Relaxed surfaces of In4S5Se (Imma)

Miller indices refer to the conventional cell with roughly a = 7.7 Å, b = 7.7 Å, c = 32.7 Å. A slab's termination, or an adsorbate's site, needn't be the most stable one. Unless it was free, the lattice is the bulk crystal's, which may come from another functional.

A (001) slab (16 In, 20 S and 4 Se atoms), relaxed in r2SCAN with the first 14 atoms held:
40
Lattice="7.6831 0 0 0 7.7337 0 0 0 28.225" pbc="T T F"
In 5.762 3.867 11.478
S 1.921 1.828 12.525
S 1.921 5.906 12.525
In 0.135 0 12.653
In 3.706 0 12.653
S 5.762 1.749 12.805
S 5.762 5.985 12.805
S 3.993 0 15.306
S 7.532 0 15.306
In 5.762 2.032 15.46
Se 0.02 3.867 15.533
Se 3.822 3.867 15.533
In 5.762 5.702 15.46
In 1.921 0 16.715
S 5.762 2.15 7.013
S 5.762 5.583 7.013
S 1.921 2.121 7.431
S 1.921 5.612 7.431
In 3.848 3.867 7.558
In 7.676 3.867 7.558
In 5.762 0 8.323
S 0.025 0 9.956
S 3.817 0 9.956
In 1.921 1.859 9.966
In 1.921 5.874 9.966
S 0.107 3.867 10.092
S 3.735 3.867 10.092
S 1.921 2.014 18.131
S 1.921 5.72 18.131
S 5.762 1.941 18.165
In 3.913 3.867 18.201
In 7.612 3.867 18.201
S 5.762 5.793 18.165
In 5.762 0 19.808
In 1.921 1.886 20.669
In 1.921 5.847 20.669
Se 0.072 3.867 20.861
Se 3.77 3.867 20.861
S 0.187 0 21.19
S 3.655 0 21.19

A (110) slab (32 In, 40 S and 8 Se atoms), relaxed in r2SCAN with the first 22 atoms held:
80
Lattice="10.9014 0 0 -5.4507 16.386 0 0 0 25.5013" pbc="T T F"
In 4.097 1.465 11.388
In -1.354 6.703 11.388
S -2.594 11.01 12.621
S -0.106 13.511 12.643
S 8.201 0.058 12.726
In 8.246 2.72 12.681
In 5.355 5.527 12.655
S 2.8 5.656 12.676
S 5.409 8.185 12.708
Se 5.437 13.739 12.737
In 0 0 12.751
Se 0.014 2.647 12.765
S 0.042 8.201 12.793
In 2.725 8.193 12.751
S 2.65 10.73 12.825
In 0.095 10.859 12.847
In -2.795 13.666 12.82
S -2.75 16.328 12.776
S 5.557 2.875 12.858
S 8.045 5.376 12.881
In 6.804 9.683 14.113
In 1.354 14.921 14.113
S 3.015 0.17 7.175
S 5.389 13.938 7.158
S 3.234 11.138 7.273
Se 0.134 13.309 7.304
S -2.958 10.794 7.375
S 2.338 16.259 7.39
In 2.81 13.702 7.628
In -0.166 15.869 7.628
In 5.685 11.52 7.714
In -3.833 15.123 8.582
S 2.685 2.843 9.795
S 0.211 5.417 9.761
In -2.546 10.645 9.811
In 2.851 10.828 9.802
In 8.187 0.177 9.925
S 8.118 8.076 9.867
S -0.025 0.15 10.009
Se 8.335 2.801 9.964
S 5.236 5.668 9.984
In 0.023 13.411 9.992
S 2.901 8.327 10.076
S 5.522 10.758 10.145
S -2.605 13.505 10.141
In 0.124 2.842 10.162
In 2.723 5.385 10.25
In 5.539 8.19 10.18
S 0.044 10.857 10.227
S 0.118 16.231 10.171
Se 2.726 13.535 10.276
In 2.804 0.029 15.318
Se 2.771 2.707 15.311
S 8.219 2.734 15.312
S -0.085 5.399 15.339
S -2.624 8.085 15.344
In 2.786 10.973 15.294
In 5.375 13.562 15.291
S 0.156 0.127 15.442
S 5.57 5.323 15.365
S 0.208 10.825 15.43
In 8.22 5.307 15.506
S 2.696 8.286 15.485
In 0.019 8.298 15.556
Se -2.899 13.788 15.638
S -0.047 16.345 15.609
S 5.349 10.998 15.702
S 2.852 13.548 15.734
In 5.632 2.535 15.789
In -0.005 2.66 15.758
In 4.325 6.905 16.953
In 2.87 3.371 17.883
In 0.005 5.564 17.862
In 7.992 7.712 17.881
S 8.321 5.254 18.062
S -0.413 8.106 18.118
S 0.387 3.016 18.263
Se 5.214 2.585 18.357
S 2.589 5.796 18.376
S 5.717 8.325 18.383

A (112) slab (32 In, 40 S and 8 Se atoms), relaxed in r2SCAN with the first 28 atoms held:
80
Lattice="10.9014 0 0 0.0358 17.2688 0 0 0 23.9608" pbc="T T F"
S 5.472 7.625 10.529
In 8.027 7.753 10.549
In 9.476 3.349 10.621
In 6.769 12.008 10.629
Se 10.88 16.335 10.648
In 8.21 16.431 10.591
S 10.717 7.826 10.811
S 5.521 16.522 10.808
In 5.284 1.834 11.452
S 2.729 1.949 11.513
In 10.918 10.408 11.46
S 7.974 1.619 11.619
S 8.229 10.206 11.579
Se 2.686 10.452 11.563
S 5.337 4.34 12.342
S 10.873 12.921 12.343
In 2.654 4.333 12.385
S 10.872 4.327 12.427
In 2.672 12.968 12.385
S 5.372 13.015 12.427
S 8.235 7.048 13.151
Se 2.658 15.484 13.207
S 8.016 15.729 13.19
S 2.579 6.718 13.256
In 0.024 6.833 13.317
In 5.327 15.527 13.309
S 5.492 0.841 13.958
S 10.723 9.414 13.962
S 10.729 6.169 6.922
S 5.527 14.745 6.957
S 5.909 6.238 7.097
S 10.354 14.919 7.114
In 8.399 6.468 7.509
In 7.853 15.122 7.528
S 2.886 8.773 7.84
S 2.496 0.198 7.858
In 10.78 0.014 8.242
Se 8.072 0.362 8.165
S 8.098 8.835 8.227
In 5.491 8.581 8.253
S 0.05 2.604 8.693
S 5.342 11.178 8.685
In 1.201 7.062 8.76
In 4.16 15.704 8.766
Se 0.151 11.338 8.87
In 2.581 2.494 9.047
S 5.135 2.771 9.008
In 2.811 11.09 8.979
In 5.329 5.267 9.504
In 0.036 13.919 9.487
S 2.66 5.165 9.723
S 2.716 13.773 9.717
S 8.048 5.19 9.773
S 8.198 13.865 9.803
Se 5.273 9.583 13.942
S 0.035 1.039 14.02
In 6.807 5.178 14.141
In 9.415 13.811 14.129
In 2.785 0.968 14.331
In 8.111 0.973 14.301
In 8.108 9.532 14.315
In 2.421 9.636 14.414
In 10.758 3.503 14.811
In 5.489 12.134 14.808
S 2.501 3.405 14.895
S 2.816 12.082 14.912
S 8.025 12.014 15.136
S 8.229 3.421 15.176
In 2.694 6.041 15.641
In 2.577 14.716 15.704
S 0.169 5.837 15.804
Se 5.212 14.529 15.942
S 5.206 5.738 16.05
S 0.059 14.429 16.057
In 10.787 16.936 16.135
In 5.41 8.233 16.2
S 8.473 0.181 16.637
S 2.898 8.449 16.617
S 2.364 17.148 16.621
Se 7.791 8.747 16.803

A (114) slab (48 In, 60 S and 12 Se atoms), relaxed in r2SCAN with the first 54 atoms held:
120
Lattice="10.9014 0 0 -5.3791 19.6809 0 0 0 29.0355" pbc="T T F"
In 9.476 0.297 11.43
S 5.308 8.29 11.708
In -0.095 18.298 11.833
In 2.62 8.32 11.941
Se -0.05 8.428 11.912
S 2.594 18.046 11.937
S -2.65 18.393 11.922
S 5.472 4.447 12.464
In 8.027 4.565 12.517
Se -2.757 14.345 12.575
S 2.601 14.586 12.624
In -0.088 14.36 12.685
S -0.185 4.566 12.789
In 4.061 12.598 13.067
S 5.337 0.8 13.35
S -0.029 0.766 13.429
In 2.654 0.783 13.39
In -0.036 10.624 13.39
S 2.664 10.562 13.378
S -2.736 10.686 13.401
In 6.769 8.649 13.713
S 0.113 16.681 13.99
In 0.016 6.888 14.094
S 8.229 6.661 14.156
Se 2.686 6.903 14.204
In 2.803 16.682 14.262
S 5.358 16.801 14.315
S 8.235 3.201 14.842
In -2.691 12.927 14.839
In 0.024 2.95 14.946
S 2.579 2.855 14.857
Se -0.022 12.82 14.867
S 5.521 12.958 15.071
In 6.733 1.269 15.35
S -0.029 9.08 15.606
S -2.785 18.985 15.628
In 2.672 9.114 15.659
S 5.372 9.148 15.711
S 2.75 18.925 15.69
In 5.433 18.955 15.659
In -1.39 16.959 15.968
S -0.178 5.271 16.246
Se 5.365 5.409 16.45
In 5.32 15.279 16.371
In 8.035 5.301 16.479
S -2.892 15.027 16.475
S 2.765 15.374 16.46
S -0.014 1.428 17.002
In 2.54 1.546 17.055
Se 2.658 11.326 17.113
In 5.327 11.341 17.223
S -2.886 11.567 17.162
S 5.23 1.547 17.327
In -1.425 9.579 17.605
S -0.133 11.426 7.113
Se 5.815 11.538 7.289
In -2.448 11.456 7.804
Se 2.977 17.358 7.938
S -3.014 17.67 8.201
S -0.185 4.017 8.608
In 5.375 17.686 8.644
S 5.892 3.911 8.749
S 2.811 13.718 8.783
In 5.351 13.564 9.022
S -2.898 13.741 8.977
In 1.356 11.655 9.08
In 8.376 4.094 9.232
S 0.046 0.349 9.447
S 2.874 9.687 9.54
S 5.19 0.154 9.724
In 5.347 10.084 9.679
In 2.624 0.061 9.802
Se 8.022 9.774 9.763
In -2.647 16.016 10.095
In 2.574 15.95 10.098
S 2.855 6.248 10.227
In 5.405 5.844 10.455
S 8 6.196 10.509
Se 5.518 15.832 10.509
In 1.196 4.388 10.615
S -0.076 16.005 10.566
In 5.393 2.406 10.898
S 2.714 2.331 11.06
S 8.054 2.305 11.115
In -2.674 12.078 11.134
S 5.539 12.147 11.162
S -0.059 12.169 11.161
S 0.1 17.411 17.849
S 8.046 7.571 17.882
In 2.778 17.506 17.903
S 5.388 17.463 17.899
S 2.684 7.625 18.02
In 5.369 7.489 18.155
In 1.183 5.536 18.424
S 5.325 13.657 18.48
Se 8.028 3.546 18.577
In 5.343 4.021 18.605
S 0.053 13.872 18.633
S 2.787 3.629 18.783
In 2.684 13.632 18.895
In -2.924 13.752 18.949
S 7.888 0.014 19.213
In 2.572 9.894 19.324
In -0.074 19.476 19.321
S 2.82 0.227 19.471
Se 5.247 9.799 19.475
S -0.007 9.637 19.628
In 8.367 5.814 19.792
In -0.098 16.071 20.019
In -4.112 17.993 19.981
S 2.539 15.879 20.058
S 5.872 5.984 20.277
In -0.174 12.021 20.332
S -2.63 15.943 20.312
S -0.195 5.981 20.416
S 2.306 12.025 20.858
S -2.466 12.38 20.951
In 2.935 18.213 21.164
S 0.399 18.113 21.568
S 5.235 18.264 21.901
